Relaxed structures from a DFT study of interstitial N at the basal ⟨a⟩ edge dislocation in Ru (P63/mmc)

They can include metastable forms and reference structures, such as a clean host or a free molecule. Learned potentials proposed many of the starting structures, and made any amorphous part.

The defect in the dipole's cell (NRu744), relaxed in PBEsol with the first 500 atoms held:
745
Lattice="41.8698 0 0 0.0729 25.5336 2.3305 0 0 9.3219" pbc="T T T"
Ru 9.901 5.577 0.554
Ru 4.471 1.298 0.74
Ru 15.733 1.311 0.733
Ru 7.262 1.406 0.698
Ru 10.095 1.443 0.69
Ru 12.938 1.419 0.696
Ru 4.173 5.471 0.749
Ru 16.022 5.474 0.738
Ru 7.103 5.578 0.681
Ru 13.245 5.621 0.669
Ru 37.989 0.869 0.803
Ru 21.319 1.009 0.784
Ru 40.768 1.008 0.784
Ru 1.676 1.15 0.764
Ru 18.534 1.159 0.763
Ru 29.698 4.915 0.788
Ru 32.416 4.92 0.789
Ru 26.981 4.971 0.786
Ru 35.134 4.976 0.785
Ru 24.264 5.072 0.781
Ru 37.849 5.077 0.781
Ru 21.541 5.201 0.775
Ru 40.57 5.202 0.775
Ru 1.43 5.335 0.768
Ru 18.815 5.339 0.767
Ru 8.628 3.496 1.405
Ru 11.547 3.532 1.365
Ru 0.19 3.17 1.537
Ru 20.036 3.173 1.536
Ru 2.963 3.311 1.514
Ru 17.249 3.324 1.504
Ru 5.788 3.47 1.456
Ru 14.428 3.473 1.461
Ru 31.063 7.032 1.546
Ru 25.691 7.139 1.548
Ru 28.376 7.061 1.546
Ru 33.751 7.065 1.547
Ru 36.436 7.144 1.549
Ru 38.963 11.541 1.546
Ru 36.548 2.911 1.566
Ru 22.799 3.031 1.552
Ru 39.3 3.033 1.553
Ru 23.013 7.254 1.551
Ru 39.115 7.257 1.551
Ru 20.35 7.39 1.56
Ru 41.782 7.389 1.557
Ru 2.553 7.53 1.575
Ru 17.712 7.539 1.58
Ru 5.15 7.698 1.622
Ru 15.136 7.723 1.636
Ru 20.576 11.691 1.563
Ru 41.578 11.687 1.561
Ru 2.316 11.837 1.58
Ru 17.971 11.848 1.583
Ru 4.92 11.984 1.602
Ru 15.368 11.998 1.605
Ru 7.533 12.089 1.621
Ru 10.146 12.115 1.636
Ru 12.755 12.094 1.623
Ru 41.43 16 1.55
Ru 2.19 16.139 1.56
Ru 18.112 16.15 1.561
Ru 4.835 16.262 1.568
Ru 7.493 16.35 1.574
Ru 15.468 16.273 1.569
Ru 10.153 16.38 1.577
Ru 12.812 16.356 1.575
Ru 7.663 7.888 1.708
Ru 12.62 7.874 1.74
Ru 10.159 7.818 1.769
Ru 11.422 5.6 2.842
Ru 8.68 5.588 2.918
Ru 8.665 1.425 3.028
Ru 11.523 1.447 3.008
Ru 14.332 1.374 3.049
Ru 5.598 5.536 3.048
Ru 39.378 0.937 3.123
Ru 0.287 1.079 3.105
Ru 19.927 1.083 3.104
Ru 3.072 1.224 3.084
Ru 17.135 1.235 3.081
Ru 5.876 1.366 3.051
Ru 28.34 4.937 3.118
Ru 31.057 4.91 3.119
Ru 33.775 4.941 3.117
Ru 25.622 5.018 3.114
Ru 36.492 5.023 3.114
Ru 22.904 5.135 3.109
Ru 39.209 5.138 3.109
Ru 0.062 5.268 3.103
Ru 20.179 5.269 3.102
Ru 2.804 5.402 3.094
Ru 17.424 5.408 3.087
Ru 14.637 5.551 3.055
Ru 33.728 9.185 3.083
Ru 25.753 9.265 3.088
Ru 36.386 9.271 3.089
Ru 23.11 9.389 3.096
Ru 39.031 9.393 3.096
Ru 20.483 9.535 3.108
Ru 41.662 9.532 3.106
Ru 2.405 9.682 3.123
Ru 17.877 9.694 3.126
Ru 38.906 13.695 3.076
Ru 20.646 13.848 3.094
Ru 41.514 13.845 3.095
Ru 2.259 13.991 3.11
Ru 18.035 14.002 3.112
Ru 4.883 14.128 3.126
Ru 15.413 14.139 3.127
Ru 7.516 14.218 3.138
Ru 12.781 14.225 3.141
Ru 10.149 14.255 3.145
Ru 41.309 18.143 3.099
Ru 2.106 18.274 3.105
Ru 18.208 18.285 3.106
Ru 4.784 18.389 3.108
Ru 15.529 18.399 3.109
Ru 7.47 18.469 3.11
Ru 10.157 18.503 3.111
Ru 12.845 18.476 3.11
Ru 41.029 22.362 3.119
Ru 1.918 22.499 3.104
Ru 18.419 22.509 3.104
Ru 4.67 22.621 3.091
Ru 15.664 22.633 3.09
Ru 7.418 22.709 3.08
Ru 10.166 22.745 3.076
Ru 12.916 22.717 3.08
Ru 4.992 9.849 3.151
Ru 15.295 9.866 3.158
Ru 7.577 9.971 3.202
Ru 10.145 9.992 3.228
Ru 12.716 9.982 3.209
Ru 10.095 3.496 3.707
Ru 12.965 3.523 3.729
Ru 4.374 3.387 3.818
Ru 15.847 3.402 3.819
Ru 7.219 3.535 3.766
Ru 6.004 24.78 3.836
Ru 14.339 24.794 3.835
Ru 8.776 24.852 3.818
Ru 11.563 24.857 3.816
Ru 37.924 2.969 3.89
Ru 21.42 3.101 3.875
Ru 40.679 3.101 3.876
Ru 1.574 3.241 3.858
Ru 18.645 3.248 3.851
Ru 29.719 7.038 3.877
Ru 32.407 7.041 3.877
Ru 27.032 7.095 3.877
Ru 35.094 7.098 3.878
Ru 24.351 7.192 3.88
Ru 37.776 7.198 3.88
Ru 21.679 7.32 3.885
Ru 40.451 7.322 3.884
Ru 1.236 7.458 3.894
Ru 19.028 7.463 3.896
Ru 3.858 7.61 3.922
Ru 16.419 7.627 3.931
Ru 37.652 11.47 3.869
Ru 21.881 11.614 3.884
Ru 40.271 11.614 3.884
Ru 1.012 11.762 3.901
Ru 19.273 11.769 3.903
Ru 3.618 11.914 3.922
Ru 16.671 11.926 3.925
Ru 6.225 12.043 3.942
Ru 14.065 12.057 3.946
Ru 40.121 15.926 3.873
Ru 0.873 16.07 3.886
Ru 19.427 16.079 3.886
Ru 3.511 16.205 3.895
Ru 16.792 16.215 3.895
Ru 6.163 16.311 3.901
Ru 14.141 16.321 3.902
Ru 8.823 16.374 3.906
Ru 11.482 16.376 3.906
Ru 0.649 20.329 3.881
Ru 3.369 20.455 3.876
Ru 16.955 20.466 3.876
Ru 6.086 20.557 3.871
Ru 8.803 20.618 3.868
Ru 11.521 20.618 3.868
Ru 14.239 20.567 3.871
Ru 39.541 24.381 3.892
Ru 0.451 24.524 3.873
Ru 19.899 24.53 3.872
Ru 3.228 24.663 3.855
Ru 17.116 24.674 3.852
Ru 6.408 7.809 3.983
Ru 13.884 7.835 4.021
Ru 8.841 12.116 3.961
Ru 11.449 12.112 3.962
Ru 8.9 7.882 4.086
Ru 11.399 7.853 4.086
Ru 10.269 5.571 5.209
Ru 13.051 5.58 5.301
Ru 21.319 1.009 5.445
Ru 40.768 1.008 5.445
Ru 1.677 1.151 5.426
Ru 18.533 1.158 5.423
Ru 4.471 1.296 5.399
Ru 15.732 1.314 5.398
Ru 7.263 1.408 5.362
Ru 10.099 1.441 5.35
Ru 12.938 1.415 5.354
Ru 29.699 4.918 5.45
Ru 32.417 4.917 5.449
Ru 26.981 4.971 5.446
Ru 35.133 4.976 5.447
Ru 24.264 5.072 5.442
Ru 37.85 5.078 5.442
Ru 21.542 5.2 5.436
Ru 40.57 5.203 5.437
Ru 1.424 5.335 5.429
Ru 18.805 5.34 5.428
Ru 4.2 5.466 5.408
Ru 16.055 5.485 5.403
Ru 6.974 5.611 5.356
Ru 27.08 9.217 5.416
Ru 32.398 9.161 5.412
Ru 35.058 9.222 5.416
Ru 24.429 9.324 5.422
Ru 37.711 9.328 5.423
Ru 21.794 9.461 5.431
Ru 40.349 9.462 5.431
Ru 1.101 9.605 5.444
Ru 19.177 9.613 5.447
Ru 40.21 13.77 5.416
Ru 0.951 13.918 5.433
Ru 19.341 13.926 5.434
Ru 3.57 14.062 5.449
Ru 0.77 18.21 5.434
Ru 3.444 18.335 5.437
Ru 16.87 18.346 5.438
Ru 6.126 18.435 5.439
Ru 14.188 18.442 5.44
Ru 8.813 18.493 5.441
Ru 11.502 18.498 5.441
Ru 0.54 22.431 5.442
Ru 3.295 22.563 5.428
Ru 17.041 22.574 5.428
Ru 6.044 22.671 5.416
Ru 8.793 22.734 5.408
Ru 11.54 22.739 5.406
Ru 14.29 22.681 5.415
Ru 37.99 0.869 5.463
Ru 3.703 9.761 5.466
Ru 16.585 9.782 5.469
Ru 6.28 9.925 5.505
Ru 14.003 9.938 5.516
Ru 16.725 14.076 5.45
Ru 6.198 14.183 5.463
Ru 8.833 14.246 5.474
Ru 14.098 14.19 5.466
Ru 11.465 14.251 5.474
Ru 8.864 9.995 5.552
Ru 11.425 9.997 5.553
Ru 8.654 3.524 6.037
Ru 5.778 3.46 6.131
Ru 11.563 3.492 6.06
Ru 14.411 3.491 6.104
Ru 10.173 24.868 6.145
Ru 36.549 2.911 6.227
Ru 22.8 3.03 6.213
Ru 39.301 3.033 6.214
Ru 0.189 3.17 6.199
Ru 20.034 3.174 6.195
Ru 2.968 3.313 6.171
Ru 17.253 3.323 6.17
Ru 31.063 7.032 6.207
Ru 25.691 7.139 6.209
Ru 28.375 7.061 6.207
Ru 33.75 7.065 6.208
Ru 36.436 7.144 6.209
Ru 23.013 7.254 6.212
Ru 39.115 7.258 6.212
Ru 20.35 7.39 6.219
Ru 41.782 7.389 6.219
Ru 2.556 7.528 6.234
Ru 17.717 7.541 6.242
Ru 38.963 11.541 6.207
Ru 20.576 11.691 6.224
Ru 41.578 11.687 6.222
Ru 2.316 11.837 6.241
Ru 17.971 11.849 6.244
Ru 41.43 15.999 6.211
Ru 2.19 16.139 6.221
Ru 18.112 16.15 6.222
Ru 4.835 16.262 6.229
Ru 7.493 16.349 6.235
Ru 15.468 16.273 6.23
Ru 10.152 16.38 6.238
Ru 12.812 16.356 6.235
Ru 41.158 20.264 6.215
Ru 2.01 20.394 6.209
Ru 18.316 20.404 6.209
Ru 4.727 20.509 6.204
Ru 15.597 20.52 6.204
Ru 7.445 20.594 6.2
Ru 10.162 20.626 6.198
Ru 12.879 20.6 6.2
Ru 40.931 24.453 6.213
Ru 1.84 24.595 6.194
Ru 18.507 24.604 6.193
Ru 4.617 24.726 6.174
Ru 15.727 24.736 6.174
Ru 7.388 24.823 6.159
Ru 12.949 24.831 6.153
Ru 5.148 7.696 6.282
Ru 15.139 7.734 6.302
Ru 4.92 11.984 6.263
Ru 15.369 11.998 6.266
Ru 7.533 12.088 6.28
Ru 10.145 12.115 6.297
Ru 12.755 12.094 6.286
Ru 10.139 7.82 6.431
Ru 7.669 7.877 6.381
Ru 12.633 7.89 6.387
Ru 8.727 5.606 7.514
Ru 11.46 5.591 7.553
Ru 3.073 1.223 7.745
Ru 17.135 1.237 7.741
Ru 5.872 1.363 7.715
Ru 8.673 1.441 7.674
Ru 11.529 1.432 7.689
Ru 14.325 1.382 7.705
Ru 5.578 5.539 7.727
Ru 14.614 5.551 7.693
Ru 33.728 9.184 7.744
Ru 25.753 9.266 7.749
Ru 38.906 13.695 7.737
Ru 7.418 22.709 7.742
Ru 10.167 22.744 7.737
Ru 12.915 22.716 7.74
Ru 39.378 0.937 7.785
Ru 0.286 1.079 7.766
Ru 19.926 1.083 7.765
Ru 28.34 4.937 7.779
Ru 31.057 4.91 7.78
Ru 33.775 4.941 7.779
Ru 25.622 5.018 7.775
Ru 36.492 5.023 7.775
Ru 22.904 5.135 7.77
Ru 39.209 5.138 7.77
Ru 0.06 5.268 7.764
Ru 20.178 5.269 7.763
Ru 2.807 5.401 7.752
Ru 17.427 5.41 7.752
Ru 36.386 9.271 7.75
Ru 23.109 9.389 7.757
Ru 39.031 9.393 7.757
Ru 20.483 9.535 7.768
Ru 41.662 9.532 7.768
Ru 2.405 9.682 7.783
Ru 17.878 9.694 7.788
Ru 4.992 9.846 7.812
Ru 15.296 9.871 7.82
Ru 20.646 13.849 7.755
Ru 41.515 13.844 7.756
Ru 2.259 13.991 7.771
Ru 18.035 14.002 7.772
Ru 4.883 14.127 7.786
Ru 15.413 14.14 7.789
Ru 7.516 14.219 7.8
Ru 12.781 14.225 7.801
Ru 10.149 14.255 7.806
Ru 41.309 18.143 7.761
Ru 2.105 18.275 7.767
Ru 18.207 18.285 7.767
Ru 4.785 18.389 7.769
Ru 15.53 18.399 7.77
Ru 7.469 18.47 7.771
Ru 10.158 18.503 7.772
Ru 12.845 18.476 7.771
Ru 41.028 22.362 7.781
Ru 1.919 22.499 7.765
Ru 18.419 22.508 7.765
Ru 4.671 22.622 7.751
Ru 15.664 22.633 7.752
Ru 7.572 9.978 7.861
Ru 10.147 9.992 7.889
Ru 12.711 9.979 7.872
Ru 7.233 3.523 8.403
Ru 10.09 3.501 8.373
Ru 12.978 3.547 8.415
Ru 21.419 3.101 8.536
Ru 40.678 3.101 8.538
Ru 1.576 3.241 8.517
Ru 18.647 3.249 8.515
Ru 4.365 3.387 8.488
Ru 15.836 3.402 8.469
Ru 29.719 7.039 8.538
Ru 32.407 7.04 8.538
Ru 27.032 7.094 8.539
Ru 35.094 7.1 8.539
Ru 24.351 7.193 8.541
Ru 37.776 7.197 8.541
Ru 21.679 7.32 8.545
Ru 40.451 7.322 8.545
Ru 37.652 11.469 8.53
Ru 21.881 11.613 8.545
Ru 40.271 11.614 8.545
Ru 40.12 15.926 8.534
Ru 0.873 16.071 8.547
Ru 19.428 16.078 8.547
Ru 0.649 20.33 8.542
Ru 3.37 20.455 8.537
Ru 16.956 20.466 8.537
Ru 6.086 20.557 8.532
Ru 8.803 20.615 8.529
Ru 11.521 20.622 8.529
Ru 14.238 20.566 8.532
Ru 0.45 24.524 8.534
Ru 19.899 24.531 8.533
Ru 3.229 24.663 8.515
Ru 17.116 24.675 8.513
Ru 6.003 24.781 8.498
Ru 8.778 24.85 8.479
Ru 14.338 24.793 8.495
Ru 11.565 24.858 8.479
Ru 37.923 2.969 8.551
Ru 1.237 7.458 8.554
Ru 19.03 7.463 8.559
Ru 3.858 7.607 8.583
Ru 16.42 7.631 8.595
Ru 1.012 11.762 8.562
Ru 19.273 11.769 8.564
Ru 3.618 11.912 8.583
Ru 16.671 11.928 8.587
Ru 6.224 12.047 8.604
Ru 8.841 12.112 8.62
Ru 11.449 12.118 8.625
Ru 14.064 12.053 8.607
Ru 3.511 16.204 8.556
Ru 16.792 16.216 8.557
Ru 6.163 16.312 8.562
Ru 14.141 16.32 8.564
Ru 8.823 16.373 8.567
Ru 11.483 16.377 8.567
Ru 39.541 24.382 8.554
Ru 6.411 7.811 8.66
Ru 13.888 7.837 8.66
Ru 8.905 7.877 8.739
Ru 11.405 7.865 8.753
Ru 27.08 9.218 10.076
Ru 32.398 9.162 10.073
Ru 35.058 9.221 10.077
Ru 24.429 9.323 10.083
Ru 37.71 9.328 10.084
Ru 21.794 9.461 10.093
Ru 40.349 9.461 10.092
Ru 1.102 9.605 10.105
Ru 19.177 9.613 10.107
Ru 3.701 9.763 10.126
Ru 16.581 9.779 10.133
Ru 40.21 13.77 10.077
Ru 0.951 13.918 10.094
Ru 19.341 13.926 10.095
Ru 3.57 14.063 10.11
Ru 16.725 14.075 10.112
Ru 6.198 14.181 10.124
Ru 8.833 14.248 10.134
Ru 11.465 14.249 10.136
Ru 14.098 14.192 10.126
Ru 0.77 18.21 10.094
Ru 3.444 18.335 10.098
Ru 16.87 18.346 10.099
Ru 6.126 18.434 10.101
Ru 14.188 18.444 10.101
Ru 8.813 18.495 10.102
Ru 11.502 18.497 10.102
Ru 0.54 22.431 10.102
Ru 3.295 22.563 10.089
Ru 17.041 22.575 10.089
Ru 6.044 22.671 10.077
Ru 8.793 22.735 10.068
Ru 11.541 22.739 10.069
Ru 14.289 22.68 10.076
Ru 6.283 9.923 10.167
Ru 14.004 9.938 10.177
Ru 8.863 10.001 10.21
Ru 11.424 9.991 10.218
Ru 4.617 24.724 10.837
Ru 15.725 24.739 10.833
Ru 7.392 24.823 10.816
Ru 12.953 24.833 10.817
Ru 10.167 24.869 10.807
Ru 41.159 20.264 10.876
Ru 2.01 20.394 10.87
Ru 18.316 20.404 10.87
Ru 4.728 20.509 10.865
Ru 15.597 20.52 10.865
Ru 7.445 20.593 10.861
Ru 10.162 20.626 10.859
Ru 12.88 20.6 10.861
Ru 40.932 24.453 10.874
Ru 1.84 24.595 10.855
Ru 18.506 24.604 10.854
Ru 26.884 0.737 0.807
Ru 29.67 0.65 0.82
Ru 32.439 0.667 0.819
Ru 35.22 0.761 0.811
Ru 24.1 0.87 0.797
Ru 28.436 11.3 1.527
Ru 31.071 11.267 1.524
Ru 33.71 11.31 1.527
Ru 25.804 11.398 1.536
Ru 36.34 11.41 1.536
Ru 23.185 11.538 1.548
Ru 28.495 15.535 1.486
Ru 31.075 15.48 1.476
Ru 33.646 15.556 1.495
Ru 25.918 15.674 1.518
Ru 36.222 15.702 1.526
Ru 23.339 15.847 1.54
Ru 38.813 15.854 1.54
Ru 28.31 2.809 1.571
Ru 31.052 2.779 1.575
Ru 33.797 2.822 1.57
Ru 25.559 2.904 1.561
Ru 20.736 16.004 1.552
Ru 29.654 19.869 1.958
Ru 31.074 13.395 3.049
Ru 28.584 17.641 2.976
Ru 31.025 17.615 2.953
Ru 33.522 17.675 2.987
Ru 26.078 17.826 3.044
Ru 28.28 0.682 3.146
Ru 33.828 0.709 3.148
Ru 25.492 0.804 3.135
Ru 36.608 0.816 3.135
Ru 22.708 0.941 3.12
Ru 31.068 9.148 3.085
Ru 28.408 9.177 3.086
Ru 28.456 13.43 3.053
Ru 33.691 13.439 3.054
Ru 25.848 13.539 3.063
Ru 36.298 13.557 3.066
Ru 23.249 13.692 3.079
Ru 36.053 17.862 3.064
Ru 23.499 18.003 3.085
Ru 38.663 18.004 3.089
Ru 20.866 18.149 3.099
Ru 23.948 22.225 3.138
Ru 38.274 22.227 3.133
Ru 21.172 22.369 3.115
Ru 31.047 0.648 3.153
Ru 32.657 21.996 3.204
Ru 26.74 22.077 3.161
Ru 35.487 22.096 3.163
Ru 29.706 21.981 3.269
Ru 29.782 15.508 3.801
Ru 32.358 15.514 3.808
Ru 27.203 15.59 3.835
Ru 34.93 15.627 3.844
Ru 29.681 2.785 3.905
Ru 32.423 2.792 3.903
Ru 26.936 2.85 3.897
Ru 35.173 2.864 3.897
Ru 24.179 2.966 3.886
Ru 27.119 11.339 3.861
Ru 29.754 11.275 3.853
Ru 32.39 11.278 3.854
Ru 35.026 11.354 3.862
Ru 24.493 11.464 3.872
Ru 24.634 15.765 3.86
Ru 37.514 15.779 3.863
Ru 22.041 15.928 3.876
Ru 27.898 19.936 3.948
Ru 34.269 19.962 3.937
Ru 25.142 20.065 3.903
Ru 37.077 20.07 3.901
Ru 22.387 20.203 3.888
Ru 39.804 20.195 3.889
Ru 19.669 20.338 3.882
Ru 28.289 24.1 3.926
Ru 33.969 24.134 3.924
Ru 25.473 24.24 3.905
Ru 36.765 24.252 3.905
Ru 22.678 24.386 3.887
Ru 31.481 19.882 4.037
Ru 31.151 24.043 3.958
Ru 29.848 17.616 5.283
Ru 32.281 17.63 5.286
Ru 27.34 17.728 5.334
Ru 29.738 9.155 5.416
Ru 29.766 13.4 5.379
Ru 32.384 13.409 5.38
Ru 27.151 13.472 5.388
Ru 34.995 13.491 5.39
Ru 24.549 13.614 5.402
Ru 37.601 13.626 5.403
Ru 21.948 13.771 5.418
Ru 34.788 17.764 5.373
Ru 24.8 17.922 5.402
Ru 37.355 17.936 5.409
Ru 22.185 18.077 5.422
Ru 39.983 18.071 5.427
Ru 19.537 18.217 5.434
Ru 19.793 22.44 5.44
Ru 29.665 0.647 5.48
Ru 26.889 0.737 5.475
Ru 32.438 0.665 5.48
Ru 35.22 0.76 5.472
Ru 24.1 0.871 5.457
Ru 28.166 22.018 5.519
Ru 34.074 22.044 5.512
Ru 25.346 22.15 5.485
Ru 36.886 22.161 5.476
Ru 22.554 22.299 5.453
Ru 39.658 22.295 5.454
Ru 31.16 21.913 5.585
Ru 28.497 15.547 6.137
Ru 31.074 15.503 6.128
Ru 28.31 2.81 6.231
Ru 31.051 2.779 6.234
Ru 33.796 2.822 6.231
Ru 25.559 2.904 6.222
Ru 28.436 11.3 6.186
Ru 31.072 11.268 6.183
Ru 33.709 11.308 6.189
Ru 25.804 11.396 6.197
Ru 36.34 11.411 6.197
Ru 23.185 11.538 6.209
Ru 33.646 15.558 6.162
Ru 25.925 15.678 6.18
Ru 36.22 15.705 6.184
Ru 23.341 15.849 6.199
Ru 38.813 15.854 6.201
Ru 20.737 16.004 6.213
Ru 35.676 20.017 6.241
Ru 23.748 20.133 6.221
Ru 38.447 20.133 6.224
Ru 21.029 20.271 6.214
Ru 26.876 24.172 6.247
Ru 35.37 24.194 6.244
Ru 24.073 24.314 6.224
Ru 38.159 24.318 6.227
Ru 21.286 24.46 6.21
Ru 29.343 19.875 6.277
Ru 32.902 19.909 6.322
Ru 26.553 20.007 6.264
Ru 29.711 24.035 6.278
Ru 32.546 24.077 6.262
Ru 28.587 17.611 7.626
Ru 31.033 17.606 7.578
Ru 31.069 9.148 7.745
Ru 28.407 9.178 7.747
Ru 28.458 13.427 7.711
Ru 31.075 13.391 7.705
Ru 33.69 13.443 7.717
Ru 25.848 13.539 7.723
Ru 36.299 13.557 7.726
Ru 23.249 13.693 7.74
Ru 33.519 17.693 7.672
Ru 26.083 17.836 7.705
Ru 36.057 17.859 7.718
Ru 23.496 18.002 7.742
Ru 31.048 0.646 7.812
Ru 28.282 0.68 7.807
Ru 33.83 0.712 7.809
Ru 25.494 0.801 7.797
Ru 36.607 0.816 7.797
Ru 22.709 0.94 7.782
Ru 38.664 18.004 7.751
Ru 20.865 18.148 7.76
Ru 26.749 22.092 7.837
Ru 35.492 22.105 7.821
Ru 23.941 22.225 7.792
Ru 38.277 22.228 7.794
Ru 21.171 22.37 7.777
Ru 29.684 21.924 7.868
Ru 32.675 21.991 7.862
Ru 24.18 2.966 8.547
Ru 27.118 11.341 8.52
Ru 29.754 11.273 8.515
Ru 32.391 11.284 8.514
Ru 35.026 11.351 8.522
Ru 24.493 11.463 8.532
Ru 29.787 15.5 8.462
Ru 32.353 15.522 8.471
Ru 27.208 15.586 8.492
Ru 34.931 15.623 8.502
Ru 24.634 15.763 8.519
Ru 37.513 15.78 8.524
Ru 22.042 15.927 8.538
Ru 22.383 20.202 8.549
Ru 19.67 20.338 8.542
Ru 22.679 24.386 8.548
Ru 29.682 2.781 8.566
Ru 32.422 2.794 8.564
Ru 26.937 2.85 8.557
Ru 35.173 2.864 8.558
Ru 27.906 19.931 8.571
Ru 34.328 19.954 8.604
Ru 25.121 20.063 8.56
Ru 37.078 20.07 8.56
Ru 39.805 20.195 8.55
Ru 31.136 24.043 8.595
Ru 28.306 24.078 8.593
Ru 33.974 24.133 8.585
Ru 25.469 24.24 8.567
Ru 36.766 24.253 8.568
Ru 31.458 19.899 8.659
N 29.663 19.544 9.378
Ru 29.818 17.616 9.933
Ru 29.765 13.399 10.039
Ru 32.383 13.4 10.039
Ru 27.151 13.467 10.048
Ru 34.996 13.491 10.05
Ru 32.295 17.599 9.984
Ru 27.315 17.691 10.007
Ru 34.788 17.758 10.025
Ru 29.738 9.156 10.077
Ru 24.547 13.613 10.062
Ru 37.601 13.625 10.064
Ru 21.947 13.77 10.079
Ru 24.789 17.918 10.057
Ru 37.357 17.934 10.073
Ru 22.184 18.079 10.087
Ru 39.983 18.072 10.088
Ru 19.537 18.217 10.094
Ru 25.345 22.15 10.136
Ru 36.887 22.16 10.138
Ru 22.556 22.296 10.118
Ru 39.657 22.295 10.116
Ru 19.793 22.441 10.101
Ru 28.201 21.994 10.218
Ru 31.192 21.975 10.231
Ru 34.071 22.039 10.171
Ru 26.493 19.981 10.91
Ru 35.674 20.013 10.907
Ru 23.769 20.136 10.883
Ru 38.444 20.133 10.885
Ru 21.025 20.271 10.876
Ru 29.717 24.039 10.94
Ru 32.554 24.084 10.922
Ru 26.886 24.155 10.902
Ru 35.37 24.191 10.906
Ru 24.074 24.313 10.887
Ru 38.158 24.318 10.89
Ru 21.287 24.459 10.871
Ru 32.853 19.922 10.962
